Relaxed structures: R-3m NiBr2(0001) on R-3m Sb2Te3(0001)

4 cells of NiBr2(0001) on 3 of Sb2Te3(0001), with [2-1-10] along [10-10]; the film is strained by +1.8% and +1.8% in the plane and −2.0% along its normal. The learned potential PET-MAD placed the film on the substrate, for up to three pairs of terminations. DFT then relaxed up to 6 Å on each side of the interface, with the rest of the substrate held and the rest of the film rigid, and the same atoms of each slab alone.

The interface (24 Br, 12 Ni, 18 Sb and 27 Te atoms), relaxed in r2SCAN+rVV10:
81
Lattice="0 7.4168 0 -6.4231 -3.7084 0 0 0 60.48" pbc="T T F"
Te -4.277 0 7.073
Te -6.418 3.709 7.073
Te -2.136 3.709 7.073
Sb -4.278 -2.469 8.764
Sb -6.419 1.239 8.764
Sb -2.137 1.239 8.764
Te -6.421 -1.234 10.736
Te -2.139 -1.234 10.736
Te -4.28 2.474 10.736
Sb -4.282 0 12.704
Sb 0 0 12.704
Sb -2.141 3.708 12.704
Te -4.282 -2.472 14.405
Te -2.141 1.236 14.405
Te 0 4.944 14.405
Te -2.141 -1.236 17.434
Te -4.282 2.472 17.434
Te 0 2.472 17.434
Sb -4.282 0 19.135
Sb 0 0 19.135
Sb -2.141 3.708 19.135
Te -4.282 -2.472 21.109
Te -2.141 1.236 21.109
Te 0 4.944 21.109
Sb -2.141 -1.236 23.083
Sb -4.282 2.472 23.083
Sb 0 2.472 23.083
Te -4.282 0 24.784
Te 0 0 24.784
Te -2.141 3.708 24.784
Te -4.282 -2.472 27.813
Te -2.141 1.236 27.813
Te 0 4.944 27.813
Sb -2.141 -1.236 29.514
Sb -4.282 2.472 29.514
Sb 0 2.472 29.514
Te -4.29 -0.003 31.485
Te -6.418 3.705 31.483
Te -2.144 3.719 31.483
Sb -4.289 -2.471 33.468
Sb -2.144 1.238 33.455
Sb -0.002 4.943 33.466
Te -2.145 -1.209 35.143
Te -4.267 2.457 35.151
Te -0.021 2.462 35.158
Br -5.224 -0.391 38.716
Br -2.023 1.456 38.708
Br -5.243 3.32 38.72
Br -2.02 5.153 38.727
Ni -4.164 -2.25 40.118
Ni -0.954 -0.396 40.115
Ni -4.162 1.461 40.111
Ni -0.948 3.307 40.114
Br -6.305 -2.251 41.508
Br -3.093 -0.394 41.506
Br -6.303 1.457 41.505
Br -3.091 3.31 41.505
Br -4.163 -2.25 44.704
Br -0.952 -0.396 44.704
Br -4.163 1.458 44.704
Br -0.952 3.313 44.704
Ni -6.304 -2.25 46.095
Ni -3.093 -0.396 46.095
Ni -6.304 1.458 46.095
Ni -3.093 3.313 46.095
Br -5.234 -0.396 47.486
Br -2.022 1.458 47.486
Br -5.234 3.313 47.486
Br -2.022 5.167 47.486
Br -6.304 -2.25 50.655
Br -3.093 -0.396 50.655
Br -6.304 1.458 50.655
Br -3.093 3.313 50.655
Ni -5.234 -0.396 52.046
Ni -2.022 1.458 52.046
Ni -5.234 3.313 52.046
Ni -2.022 5.167 52.046
Br -4.163 -2.25 53.437
Br -0.952 -0.396 53.437
Br -4.163 1.458 53.437
Br -0.952 3.313 53.437

The strained slab of R-3m NiBr2(0001) alone (24 Br and 12 Ni atoms), relaxed in r2SCAN+rVV10:
36
Lattice="0 7.4168 0 -6.4231 -3.7084 0 0 0 28" pbc="T T F"
Br -5.234 -0.396 6.658
Br -2.022 1.458 6.658
Br -5.234 3.312 6.658
Br -2.022 5.167 6.658
Ni -4.163 -2.25 8.049
Ni -0.952 -0.396 8.049
Ni -4.163 1.458 8.049
Ni -0.952 3.312 8.049
Br -6.304 -2.25 9.44
Br -3.093 -0.396 9.44
Br -6.304 1.458 9.44
Br -3.093 3.312 9.44
Br -4.163 -2.25 12.609
Br -0.952 -0.396 12.609
Br -4.163 1.458 12.609
Br -0.952 3.312 12.609
Ni -6.304 -2.25 14
Ni -3.093 -0.396 14
Ni -6.304 1.458 14
Ni -3.093 3.312 14
Br -5.234 -0.396 15.391
Br -2.022 1.458 15.391
Br -5.234 3.312 15.391
Br -2.022 5.167 15.391
Br -6.304 -2.25 18.56
Br -3.093 -0.396 18.56
Br -6.304 1.458 18.56
Br -3.093 3.312 18.56
Ni -5.234 -0.396 19.951
Ni -2.022 1.458 19.951
Ni -5.234 3.312 19.951
Ni -2.022 5.167 19.951
Br -4.163 -2.25 21.342
Br -0.952 -0.396 21.342
Br -4.163 1.458 21.342
Br -0.952 3.312 21.342
